Relaxed point defects in Hf2GeN (P63/mmc)

Each is one defect in a periodic cell, named by the atoms that it adds and removes. Nearby atoms may have rearranged, and its site needn't be the most stable one. Unless it was free, the lattice is the bulk crystal's, which may come from another functional.

One interstitial S atom (Ge18Hf36N18S), relaxed in r2SCAN with the lattice free:
73
Lattice="9.8655 0.0064 -0.004 4.9272 -8.5469 -0.004 0.0056 -0.0033 -13.1449" pbc="T T T"
N 4.838 -2.895 -13.132
N 6.5 -0.016 -13.132
Hf 6.475 -7.623 -12.011
Hf 9.763 -7.602 -11.89
Hf 13.082 -7.63 -11.93
Hf 4.857 -4.795 -11.926
Hf 8.087 -4.799 -11.941
Hf 11.445 -4.79 -11.893
Hf 3.173 -1.934 -11.886
Hf 6.515 -1.944 -11.926
Hf 9.774 -1.878 -11.941
Ge 7.899 -6.868 -9.876
Ge 11.56 -6.93 -9.87
Ge 9.71 -5.265 -9.861
Ge 3.49 -3.827 -9.866
Ge 6.544 -3.828 -9.864
Ge 10.988 -3.051 -9.861
Ge 4.893 -1.008 -9.861
Ge 8.161 -1.027 -9.864
Ge 1.605 -0.688 -9.872
S 4.825 -6.671 -9.54
Hf 9.754 -7.598 -7.839
Hf 13.086 -7.617 -7.799
Hf 4.847 -4.805 -7.795
Hf 8.094 -4.788 -7.773
Hf 11.422 -4.777 -7.82
Hf 3.165 -1.928 -7.835
Hf 6.506 -1.939 -7.793
Hf 9.768 -1.89 -7.773
Hf 6.443 -7.605 -7.736
N 13.051 -5.718 -6.56
N 4.828 -2.86 -6.582
N 8.135 -2.879 -6.556
N 3.209 -0.035 -6.561
N 6.465 -0.025 -6.582
N 6.503 -5.702 -6.524
N 9.781 -5.73 -6.523
N 11.426 -2.88 -6.523
N 9.764 -0.055 -6.524
Hf 4.835 -6.676 -5.329
Hf 8.132 -6.683 -5.321
Hf 11.414 -6.69 -5.334
Hf 3.209 -3.82 -5.33
Hf 6.474 -3.81 -5.326
Hf 9.773 -3.825 -5.344
Hf 1.562 -0.981 -5.317
Hf 4.841 -0.977 -5.336
Hf 8.111 -0.975 -5.326
Ge 6.477 -7.624 -3.287
Ge 9.787 -7.639 -3.29
Ge 13.054 -7.617 -3.289
Ge 4.832 -4.777 -3.285
Ge 8.135 -4.762 -3.289
Ge 11.421 -4.776 -3.289
Ge 3.218 -1.936 -3.286
Ge 6.46 -1.912 -3.288
Ge 9.765 -1.938 -3.289
Hf 8.134 -6.677 -1.261
Hf 1.558 -0.987 -1.257
Hf 4.837 -6.677 -1.234
Hf 11.42 -6.684 -1.243
Hf 3.207 -3.828 -1.239
Hf 6.48 -3.816 -1.25
Hf 9.775 -3.826 -1.236
Hf 4.846 -0.981 -1.235
Hf 8.118 -0.978 -1.25
N 6.507 -5.702 -0.059
N 9.784 -5.725 -0.051
N 11.424 -2.885 -0.051
N 9.765 -0.058 -0.059
N 13.05 -5.717 -0.019
N 8.143 -2.884 -0.016
N 3.196 -0.028 -0.016
